Relaxed structures from a DFT study of CF4 adsorbed on Ru(0001)

They can include metastable forms and reference structures, such as a clean host or a free molecule. Learned potentials proposed many of the starting structures, and made any amorphous part.

A slab (CF4Ru64), relaxed in rev-vdW-DF2 with the first 32 atoms held:
69
Lattice="10.8425 0 0 -5.4212 9.3898 0 0 0 25" pbc="T T F"
Ru 0 1.565 6
Ru 2.711 1.565 6
Ru 5.421 1.565 6
Ru 8.132 1.565 6
Ru -1.355 3.912 6
Ru 1.355 3.912 6
Ru 4.066 3.912 6
Ru 6.777 3.912 6
Ru -2.711 6.26 6
Ru 0 6.26 6
Ru 2.711 6.26 6
Ru 5.421 6.26 6
Ru -4.066 8.607 6
Ru -1.355 8.607 6
Ru 1.355 8.607 6
Ru 4.066 8.607 6
Ru 1.355 0.783 8.138
Ru 4.066 0.783 8.138
Ru 6.777 0.783 8.138
Ru 9.487 0.783 8.138
Ru 0 3.13 8.138
Ru 2.711 3.13 8.138
Ru 5.421 3.13 8.138
Ru 8.132 3.13 8.138
Ru -1.355 5.477 8.138
Ru 1.355 5.477 8.138
Ru 4.066 5.477 8.138
Ru 6.777 5.477 8.138
Ru -2.711 7.825 8.138
Ru 0 7.825 8.138
Ru 2.711 7.825 8.138
Ru 5.421 7.825 8.138
Ru 0.007 1.561 10.269
Ru 2.717 1.561 10.269
Ru 5.429 1.561 10.269
Ru 8.139 1.561 10.269
Ru -1.348 3.909 10.269
Ru 1.362 3.909 10.269
Ru 4.073 3.909 10.269
Ru 6.784 3.909 10.269
Ru -2.703 6.256 10.269
Ru 0.007 6.256 10.269
Ru 2.718 6.256 10.269
Ru 5.428 6.256 10.269
Ru -4.059 8.604 10.269
Ru -1.348 8.603 10.269
Ru 1.362 8.603 10.269
Ru 4.073 8.603 10.269
Ru 1.358 0.781 12.333
Ru 4.069 0.783 12.332
Ru 6.781 0.782 12.332
Ru 9.49 0.781 12.333
Ru 0.003 3.129 12.333
Ru 2.714 3.128 12.333
Ru 5.424 3.129 12.333
Ru 8.134 3.128 12.333
Ru -1.353 5.475 12.333
Ru 1.358 5.476 12.333
Ru 4.069 5.476 12.333
Ru 6.78 5.476 12.333
Ru -2.709 7.822 12.333
Ru 0.004 7.822 12.333
Ru 2.714 7.823 12.333
Ru 5.424 7.823 12.333
F 4.273 0.644 15.871
F -0.198 8.069 15.851
F -2.372 8.228 15.95
C -1.219 8.783 16.336
F -1.157 8.799 17.668

A slab (CF4Ru64), relaxed in rev-vdW-DF2 with the first 32 atoms held:
69
Lattice="10.8425 0 0 -5.4212 9.3898 0 0 0 25" pbc="T T F"
Ru 0 1.565 6
Ru 2.711 1.565 6
Ru 5.421 1.565 6
Ru 8.132 1.565 6
Ru -1.355 3.912 6
Ru 1.355 3.912 6
Ru 4.066 3.912 6
Ru 6.777 3.912 6
Ru -2.711 6.26 6
Ru 0 6.26 6
Ru 2.711 6.26 6
Ru 5.421 6.26 6
Ru -4.066 8.607 6
Ru -1.355 8.607 6
Ru 1.355 8.607 6
Ru 4.066 8.607 6
Ru 1.355 0.783 8.138
Ru 4.066 0.783 8.138
Ru 6.777 0.783 8.138
Ru 9.487 0.783 8.138
Ru 0 3.13 8.138
Ru 2.711 3.13 8.138
Ru 5.421 3.13 8.138
Ru 8.132 3.13 8.138
Ru -1.355 5.477 8.138
Ru 1.355 5.477 8.138
Ru 4.066 5.477 8.138
Ru 6.777 5.477 8.138
Ru -2.711 7.825 8.138
Ru 0 7.825 8.138
Ru 2.711 7.825 8.138
Ru 5.421 7.825 8.138
Ru 0.007 1.561 10.269
Ru 2.718 1.561 10.269
Ru 5.428 1.561 10.269
Ru 8.139 1.561 10.269
Ru -1.348 3.908 10.269
Ru 1.362 3.908 10.269
Ru 4.073 3.908 10.269
Ru 6.784 3.908 10.269
Ru -2.704 6.256 10.269
Ru 0.007 6.256 10.269
Ru 2.718 6.256 10.269
Ru 5.428 6.256 10.269
Ru -4.059 8.603 10.269
Ru -1.348 8.603 10.269
Ru 1.362 8.603 10.269
Ru 4.073 8.603 10.269
Ru 1.358 0.781 12.333
Ru 4.069 0.781 12.333
Ru 6.779 0.781 12.333
Ru 9.49 0.781 12.333
Ru 0.003 3.128 12.333
Ru 2.713 3.128 12.333
Ru 5.424 3.128 12.333
Ru 8.135 3.128 12.333
Ru -1.351 5.475 12.332
Ru 1.358 5.476 12.333
Ru 4.069 5.476 12.333
Ru 6.777 5.475 12.332
Ru -2.708 7.825 12.332
Ru 0.004 7.824 12.333
Ru 2.713 7.823 12.333
Ru 5.423 7.824 12.332
F -1.633 5.638 15.874
F 7.028 5.687 15.879
F -2.681 7.552 15.864
C -2.708 6.295 16.318
F -2.705 6.304 17.652

A slab (CF4Ru64), relaxed in rev-vdW-DF2 with the first 32 atoms held:
69
Lattice="10.8425 0 0 -5.4212 9.3898 0 0 0 25" pbc="T T F"
Ru 0 1.565 6
Ru 2.711 1.565 6
Ru 5.421 1.565 6
Ru 8.132 1.565 6
Ru -1.355 3.912 6
Ru 1.355 3.912 6
Ru 4.066 3.912 6
Ru 6.777 3.912 6
Ru -2.711 6.26 6
Ru 0 6.26 6
Ru 2.711 6.26 6
Ru 5.421 6.26 6
Ru -4.066 8.607 6
Ru -1.355 8.607 6
Ru 1.355 8.607 6
Ru 4.066 8.607 6
Ru 1.355 0.783 8.138
Ru 4.066 0.783 8.138
Ru 6.777 0.783 8.138
Ru 9.487 0.783 8.138
Ru 0 3.13 8.138
Ru 2.711 3.13 8.138
Ru 5.421 3.13 8.138
Ru 8.132 3.13 8.138
Ru -1.355 5.477 8.138
Ru 1.355 5.477 8.138
Ru 4.066 5.477 8.138
Ru 6.777 5.477 8.138
Ru -2.711 7.825 8.138
Ru 0 7.825 8.138
Ru 2.711 7.825 8.138
Ru 5.421 7.825 8.138
Ru 0.007 1.561 10.269
Ru 2.718 1.561 10.269
Ru 5.428 1.561 10.269
Ru 8.139 1.561 10.269
Ru -1.348 3.908 10.269
Ru 1.362 3.909 10.269
Ru 4.073 3.908 10.269
Ru 6.784 3.909 10.269
Ru -2.704 6.256 10.269
Ru 0.007 6.256 10.269
Ru 2.717 6.256 10.269
Ru 5.428 6.256 10.269
Ru -4.059 8.603 10.269
Ru -1.348 8.603 10.269
Ru 1.362 8.603 10.269
Ru 4.073 8.603 10.269
Ru 1.358 0.781 12.333
Ru 4.069 0.781 12.333
Ru 6.78 0.781 12.333
Ru 9.49 0.781 12.333
Ru 0.003 3.128 12.333
Ru 2.713 3.128 12.333
Ru 5.425 3.128 12.333
Ru 8.134 3.128 12.333
Ru -1.353 5.476 12.333
Ru 1.357 5.476 12.333
Ru 4.069 5.474 12.333
Ru 6.78 5.475 12.332
Ru -2.708 7.823 12.333
Ru 0.003 7.823 12.333
Ru 2.712 7.824 12.332
Ru 5.425 7.824 12.332
F 4.134 5.754 15.82
F 5.227 7.643 15.883
F 3.046 7.641 15.955
C 4.15 6.99 16.331
F 4.195 6.919 17.662

A slab (CF4Ru64), relaxed in rev-vdW-DF2 with the first 32 atoms held:
69
Lattice="10.8425 0 0 -5.4212 9.3898 0 0 0 25" pbc="T T F"
Ru 0 1.565 6
Ru 2.711 1.565 6
Ru 5.421 1.565 6
Ru 8.132 1.565 6
Ru -1.355 3.912 6
Ru 1.355 3.912 6
Ru 4.066 3.912 6
Ru 6.777 3.912 6
Ru -2.711 6.26 6
Ru 0 6.26 6
Ru 2.711 6.26 6
Ru 5.421 6.26 6
Ru -4.066 8.607 6
Ru -1.355 8.607 6
Ru 1.355 8.607 6
Ru 4.066 8.607 6
Ru 1.355 0.783 8.138
Ru 4.066 0.783 8.138
Ru 6.777 0.783 8.138
Ru 9.487 0.783 8.138
Ru 0 3.13 8.138
Ru 2.711 3.13 8.138
Ru 5.421 3.13 8.138
Ru 8.132 3.13 8.138
Ru -1.355 5.477 8.138
Ru 1.355 5.477 8.138
Ru 4.066 5.477 8.138
Ru 6.777 5.477 8.138
Ru -2.711 7.825 8.138
Ru 0 7.825 8.138
Ru 2.711 7.825 8.138
Ru 5.421 7.825 8.138
Ru 0.007 1.561 10.269
Ru 2.718 1.561 10.269
Ru 5.428 1.561 10.269
Ru 8.139 1.561 10.269
Ru -1.348 3.908 10.269
Ru 1.362 3.908 10.269
Ru 4.073 3.908 10.269
Ru 6.783 3.908 10.269
Ru -2.704 6.256 10.269
Ru 0.007 6.256 10.269
Ru 2.718 6.256 10.269
Ru 5.428 6.256 10.269
Ru -4.059 8.603 10.269
Ru -1.348 8.603 10.269
Ru 1.362 8.603 10.269
Ru 4.073 8.603 10.269
Ru 1.356 0.78 12.333
Ru 4.07 0.78 12.333
Ru 6.779 0.781 12.333
Ru 9.49 0.781 12.333
Ru 0.002 3.129 12.332
Ru 2.713 3.13 12.333
Ru 5.425 3.129 12.333
Ru 8.135 3.128 12.333
Ru -1.352 5.476 12.333
Ru 1.358 5.476 12.333
Ru 4.069 5.476 12.333
Ru 6.779 5.476 12.333
Ru -2.708 7.822 12.333
Ru 0.003 7.823 12.333
Ru 2.713 7.823 12.333
Ru 5.424 7.823 12.333
F 3.795 0.937 15.893
F 1.613 0.953 15.877
F 2.718 2.835 15.876
C 2.706 1.577 16.328
F 2.695 1.584 17.662

A slab (CF4Ru64), relaxed in rev-vdW-DF2 with the first 32 atoms held:
69
Lattice="10.8425 0 0 -5.4212 9.3898 0 0 0 25" pbc="T T F"
Ru 0 1.565 6
Ru 2.711 1.565 6
Ru 5.421 1.565 6
Ru 8.132 1.565 6
Ru -1.355 3.912 6
Ru 1.355 3.912 6
Ru 4.066 3.912 6
Ru 6.777 3.912 6
Ru -2.711 6.26 6
Ru 0 6.26 6
Ru 2.711 6.26 6
Ru 5.421 6.26 6
Ru -4.066 8.607 6
Ru -1.355 8.607 6
Ru 1.355 8.607 6
Ru 4.066 8.607 6
Ru 1.355 0.783 8.138
Ru 4.066 0.783 8.138
Ru 6.777 0.783 8.138
Ru 9.487 0.783 8.138
Ru 0 3.13 8.138
Ru 2.711 3.13 8.138
Ru 5.421 3.13 8.138
Ru 8.132 3.13 8.138
Ru -1.355 5.477 8.138
Ru 1.355 5.477 8.138
Ru 4.066 5.477 8.138
Ru 6.777 5.477 8.138
Ru -2.711 7.825 8.138
Ru 0 7.825 8.138
Ru 2.711 7.825 8.138
Ru 5.421 7.825 8.138
Ru 0.007 1.561 10.269
Ru 2.718 1.561 10.269
Ru 5.428 1.561 10.269
Ru 8.139 1.561 10.269
Ru -1.348 3.908 10.269
Ru 1.362 3.908 10.269
Ru 4.073 3.908 10.269
Ru 6.783 3.908 10.269
Ru -2.704 6.256 10.269
Ru 0.007 6.256 10.269
Ru 2.718 6.256 10.269
Ru 5.428 6.256 10.269
Ru -4.059 8.603 10.269
Ru -1.348 8.603 10.269
Ru 1.362 8.603 10.269
Ru 4.073 8.603 10.269
Ru 1.358 0.781 12.333
Ru 4.069 0.781 12.333
Ru 6.779 0.781 12.333
Ru 9.49 0.781 12.333
Ru 0.003 3.128 12.333
Ru 2.714 3.128 12.333
Ru 5.423 3.128 12.332
Ru 8.135 3.127 12.333
Ru -1.352 5.476 12.333
Ru 1.358 5.475 12.333
Ru 4.068 5.475 12.333
Ru 6.778 5.477 12.332
Ru -2.708 7.824 12.333
Ru 0.002 7.823 12.333
Ru 2.713 7.823 12.333
Ru 5.424 7.824 12.333
F 7.877 3.354 15.859
F 6.8 5.253 15.855
F -1.863 5.234 15.973
C 7.862 4.601 16.341
F 7.789 4.562 17.672
